Relaxed surfaces of LaAgZnAs2 (P3m1)

Miller indices refer to the conventional cell with roughly a = 4.4 Å, c = 7.0 Å. A slab's termination, or an adsorbate's site, needn't be the most stable one. Unless it was free, the lattice is the bulk crystal's, which may come from another functional.

A (10-11) slab (5 Ag, 10 As, 5 La and 5 Zn atoms), relaxed in r2SCAN with the first 11 atoms held:
25
Lattice="4.3345 0 0 2.1673 7.9573 0 0 0 30.8301" pbc="T T F"
La 2.167 4.411 12.173
As 4.335 2.186 12.401
Zn 2.167 0.803 13.081
Ag 4.335 5.996 14.44
As 2.167 4.716 15.174
La 4.335 2.64 15.483
As 2.167 0.415 15.711
Zn 2.167 6.989 16.39
Ag 2.167 4.225 17.75
As 4.335 2.945 18.484
La 2.167 0.87 18.793
As 4.335 0.19 8.325
Ag 2.167 1.515 8.542
La 4.335 6.159 8.873
As 2.167 4.005 9.162
Zn 4.335 2.621 9.77
Ag 2.167 7.813 10.956
As 4.335 6.532 11.854
As 2.167 6.624 18.999
Zn 4.335 5.25 19.627
Ag 4.335 2.206 21.021
La 2.167 6.918 21.945
As 2.167 1.029 22.017
Zn 2.167 3.489 22.162
As 4.335 4.808 22.189

A (11-20) slab (6 Ag, 12 As, 6 La and 6 Zn atoms), relaxed in r2SCAN:
30
Lattice="7.0162 0 0 0 7.5076 0 0 0 26.4763" pbc="T T F"
As 1.698 2.374 7.595
Ag 2.455 4.867 7.93
As 5.124 5.042 7.933
La 6.935 7.482 7.946
Zn 4.032 2.81 8.397
Ag 2.411 1.258 9.916
La 0.027 3.716 9.875
As 1.649 6.281 9.92
As 5.189 1.224 10.034
Zn 4.334 6.213 10.004
As 1.761 2.5 12.148
Ag 2.493 5.04 12.092
La 0.046 0.002 12.209
Zn 4.317 2.509 12.22
As 5.204 4.992 12.171
As 5.204 1.238 14.305
La 0.046 3.755 14.268
As 1.761 6.254 14.329
Zn 4.317 6.262 14.256
Ag 2.493 1.286 14.385
As 5.189 4.978 16.442
Zn 4.334 2.459 16.472
As 1.649 2.527 16.556
Ag 2.411 5.012 16.561
La 0.027 7.47 16.601
Zn 4.032 6.564 18.079
Ag 2.455 1.113 18.546
As 5.124 1.289 18.544
La 6.935 3.728 18.53
As 1.698 6.127 18.881

A (0001) slab (2 Ag, 4 As, 2 La and 2 Zn atoms), relaxed in r2SCAN with the first 4 atoms held:
10
Lattice="4.3345 0 0 -2.1673 3.7538 0 0 0 27.8762" pbc="T T F"
As 2.167 1.251 12.257
Ag 0 2.503 13.04
Zn 2.167 1.251 14.836
As 0 2.503 15.735
Zn 2.167 1.251 8.269
As 0 2.503 8.521
La 0 0 10.632
La 0 0 17.665
As 2.167 1.251 19.318
Ag 0 2.503 19.867

A (10-12) slab (6 Ag, 12 As, 6 La and 6 Zn atoms), relaxed in r2SCAN with the first 10 atoms held:
30
Lattice="4.3345 0 0 0 10.2758 0 0 0 29.3318" pbc="T T F"
As 2.167 7.398 12.946
Zn 0 5.87 13.144
La 0 9.578 13.447
Ag 0 2.815 13.54
As 2.167 1.366 13.823
As 0 4.655 15.509
Zn 2.167 3.127 15.707
La 2.167 6.835 16.01
Ag 2.167 0.072 16.103
As 0 8.899 16.386
As 2.167 2.492 7.851
La 0 4.725 8.281
Zn 0 1.375 8.409
As 2.167 6.794 8.386
Ag 0 8.009 8.936
As 0 10.133 10.414
Zn 2.167 8.558 10.53
Ag 2.167 5.68 10.801
La 2.167 2.096 10.927
As 0 4.175 11.232
As 2.167 1.941 18.053
Zn 0 0.458 18.251
La 0 4.073 18.626
Ag 0 7.536 18.592
As 2.167 6.128 19.045
Zn 2.167 8.35 20.112
As 0 9.535 20.552
La 2.167 1.37 21.058
Ag 2.167 4.607 21.165
As 0 3.255 21.556
